Relaxed structures: P41212 Ti5Si4(001) on Fm-3m BaSe(100)

1 cell of Ti5Si4(001) on 2 of BaSe(100), with [010] along [001]; the film is strained by −1.0% and −1.0% in the plane and +0.6% along its normal. The learned potential PET-MAD placed the film on the substrate, for up to three pairs of terminations. DFT then relaxed up to 6 Å on each side of the interface, with the rest of the substrate held and the rest of the film rigid, and the same atoms of each slab alone.

The interface (12 Ba, 12 Se, 16 Si and 20 Ti atoms), relaxed in r2SCAN+rVV10:
60
Lattice="4.6734 4.6734 0 -4.6734 4.6734 0 0 0 44.8" pbc="T T F"
Se 0.002 0.005 7.287
Ba -2.334 2.341 7.31
Ba 2.339 2.34 7.31
Se 0.002 4.679 7.287
Ba 0.003 0.005 10.539
Se -2.335 2.343 10.545
Se 2.338 2.343 10.545
Ba 0.003 4.679 10.539
Se 0 0 13.86
Ba -2.337 2.337 13.86
Ba 2.337 2.337 13.86
Se 0 4.673 13.86
Ba 0 0 17.165
Se -2.337 2.337 17.165
Se 2.337 2.337 17.165
Ba 0 4.673 17.165
Ba 2.331 6.968 20.389
Ba 2.32 2.356 20.503
Se -0.047 4.663 20.503
Se 0.021 9.321 20.467
Se 2.36 6.814 23.564
Ba -4.526 4.62 23.779
Se 2.293 2.461 23.853
Ba -0.177 4.649 23.874
Ti 2.33 6.203 26.012
Ti 2.3 3.009 26.446
Si 0.276 7.477 26.624
Si -0.312 2.841 26.889
Ti -0.103 0.446 27.442
Ti -0.09 5.179 27.559
Si -2.428 5.728 28.12
Si 2.273 4.838 28.215
Ti -2.398 2.892 28.539
Ti -0.793 7.569 29.012
Ti 0.867 2.914 29.437
Si -3.84 4.769 29.78
Si 0.857 5.691 29.94
Ti -1.489 5.292 30.486
Ti 3.217 5.254 30.567
Si -1.077 2.923 31.119
Si 2.705 2.917 31.291
Ti 0.824 7.6 31.67
Ti 0.822 1.292 32.066
Ti 0.82 4.358 32.459
Si -1.96 4.357 32.824
Si 3.591 4.348 33.006
Ti -1.452 2.012 33.544
Ti -1.479 6.648 33.592
Si 0.851 6.253 34.204
Si 0.835 2.519 34.33
Ti -3.781 4.368 34.66
Ti -0.785 4.371 35.104
Ti 2.264 4.376 35.619
Si -2.373 2.416 35.889
Si -2.381 6.318 35.952
Ti -0.048 6.671 36.616
Ti -0.071 2.072 36.681
Si -0.28 9.037 37.159
Ti -2.406 4.351 37.447
Si 0.178 4.382 37.542

The strained slab of P41212 Ti5Si4(001) alone (16 Si and 20 Ti atoms), relaxed in r2SCAN+rVV10:
36
Lattice="4.6734 4.6734 0 -4.6734 4.6734 0 0 0 25.6" pbc="T T F"
Ti 2.285 6.07 7.049
Si 0.228 7.498 7.483
Ti 2.252 3.006 7.657
Si -0.359 2.856 7.782
Ti -0.105 0.46 8.392
Ti -0.09 5.194 8.502
Si -2.425 5.662 9.138
Si 2.276 4.873 9.255
Ti -2.423 2.881 9.463
Ti -0.808 7.565 9.981
Ti 0.864 2.913 10.421
Si -3.861 4.757 10.767
Si 0.831 5.692 10.931
Ti -1.508 5.29 11.494
Ti 3.2 5.261 11.576
Si -1.082 2.926 12.112
Si 2.699 2.917 12.278
Ti 0.81 7.598 12.661
Ti 0.808 1.291 13.057
Ti 0.807 4.356 13.45
Si -1.973 4.355 13.815
Si 3.577 4.346 13.997
Ti -1.466 2.01 14.536
Ti -1.492 6.646 14.583
Si 0.837 6.252 15.195
Si 0.821 2.517 15.321
Ti -3.795 4.366 15.651
Ti -0.799 4.369 16.095
Ti 2.251 4.374 16.61
Si -2.387 2.414 16.88
Si -2.395 6.316 16.944
Ti -0.061 6.669 17.607
Ti -0.085 2.07 17.673
Si -0.293 9.035 18.15
Ti -2.42 4.349 18.438
Si 0.165 4.38 18.533

The interface (12 Ba, 12 Se, 16 Si and 20 Ti atoms), relaxed in r2SCAN+rVV10:
60
Lattice="4.6734 4.6734 0 -4.6734 4.6734 0 0 0 44.8" pbc="T T F"
Se 0.002 0.005 7.041
Se 0.002 4.679 7.041
Ba -2.334 2.341 7.064
Ba 2.339 2.34 7.064
Ba 0.003 0.005 10.293
Se -2.335 2.343 10.299
Se 2.338 2.343 10.299
Ba 0.003 4.679 10.293
Se 0 0 13.614
Ba -2.337 2.337 13.614
Ba 2.337 2.337 13.614
Se 0 4.673 13.614
Ba 0 0 16.919
Se -2.337 2.337 16.919
Se 2.337 2.337 16.919
Ba 0 4.673 16.919
Se 0.003 0.013 20.237
Ba 2.34 2.348 20.218
Ba -2.334 2.353 20.212
Se 0.003 4.687 20.236
Se -2.328 2.359 23.356
Ba -0.006 0.024 23.562
Se 2.346 2.366 23.639
Ba 0.02 4.693 23.552
Ti -2.319 6.951 26.201
Si -2.344 4.32 26.263
Si 2.344 4.874 26.625
Ti -0.056 4.71 27.195
Ti -4.624 4.663 27.254
Si 0.425 2.332 27.848
Si -0.43 7 27.945
Ti 2.301 6.984 28.253
Ti -2.355 5.375 28.74
Ti 2.322 3.692 29.198
Si -0.493 3.745 29.504
Si 0.434 8.402 29.645
Ti 0.036 1.391 30.228
Ti -0.005 6.037 30.287
Si 2.338 5.662 30.838
Si -2.343 6.54 31.026
Ti -2.338 3.748 31.38
Ti 0.702 3.757 31.795
Ti -0.909 8.431 32.185
Si -0.905 1.866 32.564
Si -0.919 5.66 32.733
Ti 1.387 1.393 33.336
Ti 1.418 6.03 33.253
Si -3.673 3.732 33.904
Si 1.921 3.749 34.064
Ti -0.882 3.712 34.418
Ti 3.79 5.353 34.853
Ti -0.871 6.989 35.321
Si 1.83 6.95 35.575
Si 1.016 2.301 35.697
Ti -3.201 4.636 36.332
Ti 1.527 4.657 36.421
Si -0.843 4.931 37.004
Ti -0.993 2.318 37.195
Si 3.86 4.319 37.317
Ti 0.631 6.944 37.778

The strained slab of P41212 Ti5Si4(001) alone (16 Si and 20 Ti atoms), relaxed in r2SCAN+rVV10:
36
Lattice="4.6734 4.6734 0 -4.6734 4.6734 0 0 0 25.6" pbc="T T F"
Si -2.331 4.404 6.979
Ti -2.302 6.991 7.127
Si 2.359 4.869 7.413
Ti -4.606 4.656 7.949
Ti -0.04 4.699 7.886
Si 0.394 2.327 8.625
Si -0.37 6.994 8.717
Ti -2.35 2.357 8.938
Ti -2.34 5.403 9.478
Ti 2.342 3.688 9.955
Si -0.481 3.771 10.249
Si 0.457 8.425 10.387
Ti 0.05 1.41 10.995
Ti 0.016 6.057 11.055
Si 2.356 5.672 11.588
Si -2.327 6.546 11.78
Ti -2.321 3.767 12.129
Ti 0.716 3.771 12.548
Ti -0.894 8.445 12.939
Si -0.891 1.881 13.317
Si -0.904 5.674 13.486
Ti 1.433 6.044 14.007
Ti 1.401 1.407 14.089
Si -3.658 3.747 14.658
Si 1.936 3.763 14.818
Ti -0.868 3.727 15.172
Ti 3.805 5.367 15.607
Ti -0.857 7.003 16.075
Si 1.845 6.964 16.328
Si 1.031 2.315 16.451
Ti -3.186 4.651 17.086
Ti 1.541 4.671 17.175
Si -0.829 4.946 17.757
Ti -0.979 2.332 17.949
Si 3.874 4.334 18.07
Ti 0.646 6.958 18.532

The interface (12 Ba, 12 Se, 16 Si and 20 Ti atoms), relaxed in r2SCAN+rVV10:
60
Lattice="4.6734 4.6734 0 -4.6734 4.6734 0 0 0 44.8" pbc="T T F"
Se 0.002 0.005 7.261
Ba -2.334 2.341 7.283
Ba 2.339 2.34 7.283
Se 0.002 4.679 7.261
Ba 0.003 0.005 10.513
Se -2.335 2.343 10.518
Se 2.338 2.343 10.518
Ba 0.003 4.679 10.513
Se 0 0 13.834
Ba -2.337 2.337 13.834
Ba 2.337 2.337 13.834
Se 0 4.673 13.834
Ba 0 0 17.138
Se -2.337 2.337 17.138
Se 2.337 2.337 17.138
Ba 0 4.673 17.138
Ba -2.316 2.36 20.441
Se 0.041 4.697 20.351
Ba -2.341 6.969 20.441
Se 4.644 4.651 20.502
Ba 0.152 4.601 23.556
Se -2.167 2.53 23.713
Se -2.412 6.861 23.789
Ba -0.087 9.257 23.889
Si 0.359 6.317 25.998
Ti -2.214 6.3 26.326
Ti -2.249 3.16 26.371
Si -4.123 4.78 27.188
Ti 2.239 4.938 27.271
Si -0.443 4.737 27.472
Ti -0.004 2.397 28.022
Ti 0.01 7.178 28.248
Si 2.337 2.87 28.691
Si 2.384 6.819 28.856
Ti -2.316 4.827 29.248
Ti 3.961 4.821 29.585
Ti 0.949 4.836 30.012
Si 0.913 2.016 30.394
Si 0.945 7.623 30.596
Ti -1.405 7.22 31.108
Ti -1.364 2.52 31.187
Si -0.976 4.858 31.747
Si 2.791 4.85 31.91
Ti -3.749 4.864 32.286
Ti 0.924 3.236 32.672
Ti 0.916 6.289 33.076
Si -1.845 6.3 33.442
Si -1 1.619 33.596
Ti 3.282 3.912 34.239
Ti -1.36 3.961 34.181
Si 0.948 8.191 34.837
Si 0.938 4.446 34.967
Ti 0.97 1.631 35.202
Ti -0.645 6.316 35.761
Ti 2.415 6.332 36.046
Si -2.342 4.477 36.575
Si 2.317 3.438 36.656
Ti -0.019 8.605 37.191
Ti -0.039 4.029 37.261
Si -0.161 1.642 37.572

The strained slab of P41212 Ti5Si4(001) alone (16 Si and 20 Ti atoms), relaxed in r2SCAN+rVV10:
36
Lattice="4.6734 4.6734 0 -4.6734 4.6734 0 0 0 25.6" pbc="T T F"
Si 0.314 6.218 6.903
Ti -2.21 6.266 7.616
Ti -2.323 3.218 7.659
Si -4.198 4.807 8.29
Ti 2.257 4.964 8.367
Si -0.383 4.746 8.608
Ti -0.005 2.408 9.204
Ti 0.017 7.175 9.3
Si 2.347 2.905 9.849
Si 2.373 6.809 9.999
Ti -2.303 4.843 10.356
Ti 3.959 4.831 10.724
Ti 0.935 4.841 11.152
Si 0.914 2.02 11.541
Si 0.928 7.63 11.706
Ti -1.377 2.526 12.322
Ti -1.409 7.226 12.255
Si -0.986 4.86 12.885
Si 2.781 4.853 13.047
Ti -3.759 4.867 13.424
Ti 0.913 3.238 13.81
Ti 0.906 6.292 14.214
Si -1.856 6.303 14.579
Si -1.01 1.622 14.734
Ti -1.37 3.963 15.319
Ti 3.272 3.914 15.377
Si 0.938 8.193 15.974
Si 0.928 4.449 16.105
Ti 0.96 1.634 16.339
Ti -0.655 6.318 16.899
Ti 2.405 6.335 17.184
Si -2.352 4.479 17.712
Si 2.307 3.441 17.793
Ti -0.03 8.607 18.328
Ti -0.05 4.031 18.399
Si -0.171 1.644 18.709
